Relaxed crystal structures

Sb2OSeS (C2/m), relaxed in r2SCAN+D4:
{"group": "C2/m", "cell": {"a": 11.29, "b": 4.075, "c": 10.304, "beta": 103.4}, "sites": [["Sb", "4i", 0.1159, 0, 0.3885], ["Sb", "4i", 0.2014, 0, 0.8676], ["O", "4i", 0.2564, 0, 0.0687], ["Se", "4i", 0.4151, 0, 0.8065], ["S", "4i", 0.3355, 0, 0.413]]}

Sb2S3 (Pnma), relaxed in r2SCAN+D4:
{"group": "Pnma", "cell": {"a": 11.544, "b": 3.84, "c": 11.249}, "sites": [["Sb", "4c", 0.5304, 0.25, 0.1733], ["Sb", "4c", 0.6462, 0.75, 0.4653], ["S", "4c", 0.624, 0.75, 0.061], ["S", "4c", 0.7035, 0.25, 0.3099], ["S", "4c", 0.4507, 0.75, 0.3782]]}

SbAsO3 (P21/c), relaxed in r2SCAN+D4:
{"group": "P2_1/n", "cell": {"a": 5.408, "b": 13.068, "c": 4.576, "beta": 95.17}, "sites": [["As", "4e", 0.2552, 0.095, 0.0353], ["Sb", "4e", 0.3251, 0.3552, 0.0055], ["O", "4e", 0.43, 0.2104, 0.0673], ["O", "4e", 0.665, 0.4056, 0.1512], ["O", "4e", 0.9541, 0.1399, 0.1087]]}

Sb2OS2 (P21/m), relaxed in r2SCAN+D4:
{"group": "P2_1/m", "cell": {"a": 4.243, "b": 3.741, "c": 13.462, "beta": 95.58}, "sites": [["Sb", "2e", 0.3747, 0.25, 0.0938], ["Sb", "2e", 0.2511, 0.25, 0.6316], ["S", "2e", 0.3554, 0.25, 0.3764], ["S", "2e", 0.2157, 0.25, 0.8095], ["O", "2e", 0.7142, 0.25, -0.0023]]}

SbAsOS2 (P21/c), relaxed in r2SCAN:
{"group": "P2_1/a", "cell": {"a": 5.539, "b": 5.585, "c": 13.715, "beta": 89.64}, "sites": [["Sb", "4e", 0.3247, 0.0308, 0.0958], ["As", "4e", 0.7091, 0.9637, 0.3544], ["S", "4e", 0.7481, -0.0119, 0.1919], ["S", "4e", 0.3009, 0.934, 0.3804], ["O", "4e", 0.0671, 0.2814, 0.0098]]}

SbAsOSe2 (P21/c), relaxed in r2SCAN+D4:
{"group": "P2_1/a", "cell": {"a": 5.638, "b": 5.627, "c": 14.11, "beta": 88.33}, "sites": [["Sb", "4e", 0.3244, 0.0348, 0.0935], ["As", "4e", 0.6944, 0.966, 0.3592], ["Se", "4e", 0.7506, 0.9829, 0.1917], ["Se", "4e", 0.2674, 0.9595, 0.3876], ["O", "4e", 0.0721, 0.2845, 0.0096]]}

Sb2OS2 (P21/c), relaxed in r2SCAN+D4:
{"group": "P2_1/a", "cell": {"a": 5.62, "b": 5.649, "c": 13.754, "beta": 91.85}, "sites": [["Sb", "4e", 0.3365, 0.0269, 0.0939], ["Sb", "4e", 0.7361, 0.9806, 0.3628], ["S", "4e", 0.7601, 0.9927, 0.1879], ["S", "4e", 0.2949, 0.9603, 0.3809], ["O", "4e", 0.0533, 0.2791, 0.0067]]}

Sb3AsO2S4 (P21), relaxed in r2SCAN+D4:
{"group": "P2_1", "cell": {"a": 5.58, "b": 5.548, "c": 13.67, "beta": 90.79}, "sites": [["As", "2a", 0.0227, 0.98, 0.1502], ["Sb", "2a", 0.1044, 0.0003, 0.6088], ["Sb", "2a", 0.4773, -0.0045, 0.4198], ["Sb", "2a", 0.4744, 0.03, 0.8732], ["O", "2a", 0.272, 0.2304, 0.5116], ["O", "2a", 0.2756, 0.7646, 0.5125], ["S", "2a", 0.008, 0.492, 0.689], ["S", "2a", 0.0327, 0.075, 0.8827], ["S", "2a", 0.4333, 0.9734, 0.1208], ["S", "2a", 0.4943, 0.4959, 0.3041]]}

Sb3AsO2S4 (P1), relaxed in r2SCAN+D4:
{"group": "P1", "cell": {"a": 5.587, "b": 5.559, "c": 13.611, "alpha": 91.9, "beta": 90.96, "gamma": 88.85}, "sites": [["As", "1a", 0.02, 0.7, 0.153], ["As", "1a", 0.5379, 0.2724, 0.1364], ["Sb", "1a", 0.978, 0.2701, 0.8612], ["Sb", "1a", 0.4613, 0.7342, 0.8808], ["Sb", "1a", 0.8943, 0.2396, 0.3934], ["Sb", "1a", 0.1018, 0.7536, 0.612], ["Sb", "1a", 0.4727, 0.7356, 0.4215], ["Sb", "1a", 0.5185, 0.2522, 0.5827], ["O", "1a", 0.7236, 0.4805, 0.49], ["O", "1a", 0.2723, 0.5085, 0.5122], ["O", "1a", 0.7166, 0.0163, 0.4861], ["O", "1a", 0.2711, 0.9721, 0.5149], ["S", "1a", 0.4317, 0.6726, 0.1239], ["S", "1a", 0.944, 0.2963, 0.1208], ["S", "1a", 0.9876, 0.7242, 0.3135], ["S", "1a", 0.4987, 0.2309, 0.2991], ["S", "1a", 0.5302, 0.291, 0.8857], ["S", "1a", 0.0168, 0.7224, 0.8851], ["S", "1a", 0.0054, 0.2529, 0.6856], ["S", "1a", 0.4992, 0.7554, 0.7015]]}

Sb3AsO2S4 (P-1), relaxed in r2SCAN+D4:
{"group": "P-1", "cell": {"a": 5.881, "b": 8.078, "c": 10.221, "alpha": 89.92, "beta": 101.57, "gamma": 69.58}, "sites": [["As", "2i", 0.7571, 0.925, 0.3458], ["Sb", "2i", 0.7536, 0.4288, 0.4151], ["Sb", "2i", 0.8925, 0.9003, 0.8708], ["Sb", "2i", 0.8811, 0.4075, 0.8677], ["O", "2i", 0.0515, 0.8612, 0.0671], ["O", "2i", -0.0094, 0.3792, 0.0717], ["S", "2i", 0.1764, 0.8201, 0.4077], ["S", "2i", 0.1908, 0.34, 0.4142], ["S", "2i", 0.7143, 0.1709, 0.2101], ["S", "2i", 0.7032, 0.7242, 0.194]]}

Sb3AsO2S4 (P1), relaxed in r2SCAN+D4:
{"group": "P1", "cell": {"a": 5.834, "b": 4.102, "c": 10.037, "alpha": 89.61, "beta": 100.65, "gamma": 68.62}, "sites": [["As", "1a", 0.75, 0.965, 0.385], ["Sb", "1a", 0.2522, 0.152, 0.6052], ["Sb", "1a", 0.8751, 0.7606, 0.8646], ["Sb", "1a", 0.0999, 0.139, 0.1276], ["O", "1a", 0.0121, 0.6786, 0.0655], ["O", "1a", 0.9585, 0.2089, 0.9253], ["S", "1a", 0.7974, 0.3011, 0.5739], ["S", "1a", 0.1632, 0.6385, 0.4057], ["S", "1a", 0.6912, 0.3481, 0.2057], ["S", "1a", 0.2868, 0.554, 0.7916]]}
